Relaxed surfaces of Nb3Ni2Si3 (Cmcm)

Miller indices refer to the conventional cell with roughly a = 3.7 Å, b = 9.7 Å, c = 12.7 Å. A slab's termination, or an adsorbate's site, needn't be the most stable one. Unless it was free, the lattice is the bulk crystal's, which may come from another functional.

A (130) slab (30 Nb, 20 Ni and 30 Si atoms), relaxed in r2SCAN:
80
Lattice="7.3184 0 0 0 12.5659 0 0 0 26.0659" pbc="T T F"
Si 2.229 0.5 7.567
Ni 4.388 1.104 7.642
Ni 4.388 5.179 7.642
Si 2.229 5.783 7.567
Nb 7.256 1.596 7.913
Nb 7.256 4.687 7.913
Si 5.184 3.141 8.035
Nb 2.46 3.141 8.099
Si 2.723 9.424 8.183
Si 5.719 6.836 8.381
Si 5.719 12.013 8.381
Ni 3.522 7.352 8.795
Nb 0.798 7.742 8.778
Nb 5.441 9.424 8.784
Nb 0.798 11.107 8.778
Ni 3.522 11.497 8.795
Ni 1.837 1.13 9.799
Ni 1.837 5.152 9.799
Nb 4.541 1.485 10.134
Nb 4.541 4.798 10.134
Si 7.038 0.477 10.247
Si 7.038 5.806 10.247
Nb 7.12 3.141 10.367
Si 0.05 9.424 10.618
Si 2.559 3.141 10.72
Nb 2.814 9.424 10.829
Si 2.89 6.804 10.928
Si 2.89 12.045 10.928
Nb 5.373 7.748 11.04
Nb 5.373 11.101 11.04
Ni 0.829 7.461 11.42
Ni 0.829 11.388 11.42
Ni 6.353 1.203 12.228
Ni 6.353 5.08 12.228
Nb 1.777 1.452 12.563
Nb 1.777 4.831 12.563
Si 4.296 0.481 12.66
Si 4.296 5.802 12.66
Nb 4.374 3.141 12.762
Si 4.577 9.424 12.945
Si 7.122 3.141 13.121
Nb 0.007 9.424 13.304
Si 0.085 6.764 13.406
Si 0.085 12.085 13.406
Nb 2.603 7.735 13.503
Nb 2.603 11.114 13.503
Ni 5.346 7.486 13.838
Ni 5.346 11.363 13.838
Ni 3.552 1.178 14.646
Ni 3.552 5.105 14.646
Nb 6.326 1.465 15.026
Nb 6.326 4.818 15.026
Si 1.49 0.521 15.138
Si 1.49 5.762 15.138
Nb 1.567 3.141 15.237
Si 1.822 9.424 15.346
Si 4.33 3.141 15.448
Nb 4.58 9.424 15.699
Si 4.661 6.76 15.819
Si 4.661 12.089 15.819
Nb 7.158 7.768 15.931
Nb 7.158 11.081 15.931
Ni 2.544 7.413 16.267
Ni 2.544 11.435 16.267
Ni 0.859 1.069 17.27
Nb 3.583 1.459 17.288
Nb 6.258 3.141 17.282
Nb 3.583 4.824 17.288
Ni 0.859 5.214 17.27
Si 5.98 0.553 17.685
Si 5.98 5.73 17.685
Si 1.658 3.141 17.883
Nb 1.921 9.424 17.967
Si 6.516 9.424 18.031
Nb 4.443 7.879 18.153
Nb 4.443 10.969 18.153
Ni 7.311 7.387 18.424
Ni 7.311 11.462 18.424
Si 2.152 6.783 18.499
Si 2.152 12.066 18.499

A (131) slab (30 Nb, 20 Ni and 30 Si atoms), relaxed in r2SCAN:
80
Lattice="7.3184 0 0 2.7659 12.7964 0 0 0 25.7413" pbc="T T F"
Si 5.616 5.491 7.323
Si 2.705 8.076 7.517
Si 9.559 11.77 7.606
Nb 8.107 6.358 7.848
Ni 4.401 12.428 7.795
Ni 3.476 5.948 7.867
Nb 4.516 0.039 8.14
Nb 5.408 7.968 8.13
Si 5.723 10.617 8.188
Ni 1.855 3.782 8.265
Nb 8.114 9.638 8.425
Ni 3.524 10.008 8.512
Nb 7.059 1.456 8.6
Si 2.477 1.579 8.586
Nb 4.498 3.244 8.608
Si 7.001 4.075 8.611
Si 2.862 5.026 9.774
Si 7.349 7.638 9.94
Ni 9.168 11.995 9.911
Nb 5.376 5.93 10.045
Nb 2.765 7.612 10.163
Si 7.044 11.281 10.209
Ni 8.085 5.507 10.323
Nb 4.551 12.293 10.29
Ni 6.393 3.153 10.638
Nb 5.369 9.23 10.65
Si 2.89 10.168 10.71
Nb 4.393 1.086 10.791
Nb 1.775 2.767 10.911
Ni 8.137 9.432 11.068
Si 7.115 1.01 11.176
Si 4.306 3.719 11.209
Si 7.395 4.527 12.166
Si 4.575 7.211 12.217
Ni 6.364 11.631 12.287
Nb 2.606 5.464 12.428
Nb 7.311 7.152 12.578
Si 4.309 10.827 12.594
Ni 5.335 5.128 12.731
Nb 9.097 11.796 12.68
Ni 3.598 2.644 13.011
Nb 2.602 8.772 13.061
Si 7.39 9.742 13.147
Nb 1.622 0.62 13.164
Nb 6.327 2.308 13.313
Si 4.358 0.562 13.524
Ni 5.335 8.938 13.455
Si 1.539 3.245 13.575
Si 4.627 4.054 14.532
Si 1.818 6.762 14.565
Ni 3.563 11.136 14.673
Nb 7.159 5.006 14.831
Nb 4.54 6.686 14.95
Si 8.809 10.401 15.032
Ni 2.541 4.619 15.104
Nb 6.33 11.339 15.091
Ni 0.848 2.265 15.418
Nb 7.148 8.276 15.452
Si 4.655 9.288 15.532
Nb 6.169 0.161 15.578
Nb 3.557 1.842 15.697
Si 1.584 0.135 15.801
Ni 2.532 8.574 15.831
Si 6.071 2.746 15.967
Si 1.932 3.697 17.13
Nb 4.436 4.529 17.133
Nb 1.875 6.316 17.142
Si 6.456 6.193 17.155
Ni 8.175 10.56 17.23
Nb 3.585 10.931 17.316
Ni 7.078 3.99 17.476
Nb 4.417 7.734 17.601
Si 5.977 9.951 17.553
Nb 6.291 12.601 17.611
Nb 0.826 1.415 17.893
Ni 5.458 1.824 17.874
Ni 7.298 8.141 17.946
Si 2.14 8.799 18.135
Si 8.994 12.493 18.224
Si 3.317 2.281 18.418

A (001) slab (6 Nb, 4 Ni and 6 Si atoms), relaxed in r2SCAN:
16
Lattice="3.6735 0 0 1.8367 4.8163 0 0 0 26.3813" pbc="T T F"
Si 3.673 1.071 7.45
Ni 1.837 2.074 8.141
Nb 3.673 4.159 8.372
Si 1.837 3.325 10.013
Nb 3.673 1.242 10.079
Nb 3.673 4.214 11.714
Ni 1.837 2.156 11.99
Si 3.673 1.114 12.712
Si 1.837 3.703 13.669
Ni 3.673 2.66 14.391
Nb 1.837 0.603 14.667
Nb 1.837 3.574 16.302
Si 3.673 1.491 16.368
Nb 1.837 0.658 18.009
Ni 3.673 2.742 18.241
Si 1.837 3.745 18.931

A (010) slab (18 Nb, 12 Ni and 18 Si atoms), relaxed in r2SCAN:
48
Lattice="3.6735 0 0 0 12.5659 0 0 0 28.6882" pbc="T T F"
Ni 0 1.58 7.556
Ni 0 4.703 7.556
Si 1.837 9.424 8.152
Si 1.837 0.455 8.309
Si 1.837 5.828 8.309
Nb 1.837 3.141 8.448
Nb 0 7.761 8.859
Nb 0 11.088 8.859
Nb 0 1.471 10.159
Nb 0 4.812 10.159
Si 1.837 6.767 10.571
Si 1.837 12.082 10.571
Nb 1.837 9.424 10.845
Si 1.837 3.141 11.096
Ni 0 7.465 11.628
Ni 0 11.384 11.628
Ni 1.837 1.174 12.213
Ni 1.837 5.109 12.213
Si 0 9.424 12.826
Nb 0 3.141 13.126
Si 0 0.478 13.235
Si 0 5.805 13.235
Nb 1.837 7.752 13.724
Nb 1.837 11.097 13.724
Nb 1.837 1.469 14.964
Nb 1.837 4.814 14.964
Si 0 6.761 15.454
Si 0 12.088 15.454
Nb 0 9.424 15.562
Si 0 3.141 15.862
Ni 1.837 7.457 16.475
Ni 1.837 11.392 16.475
Ni 0 1.182 17.061
Ni 0 5.101 17.061
Si 1.837 9.424 17.593
Nb 1.837 3.141 17.843
Si 1.837 0.484 18.117
Si 1.837 5.799 18.117
Nb 0 7.754 18.529
Nb 0 11.095 18.529
Nb 0 1.478 19.829
Nb 0 4.805 19.829
Nb 1.837 9.424 20.24
Si 1.837 6.738 20.38
Si 1.837 12.111 20.38
Si 1.837 3.141 20.537
Ni 0 7.863 21.132
Ni 0 10.986 21.132
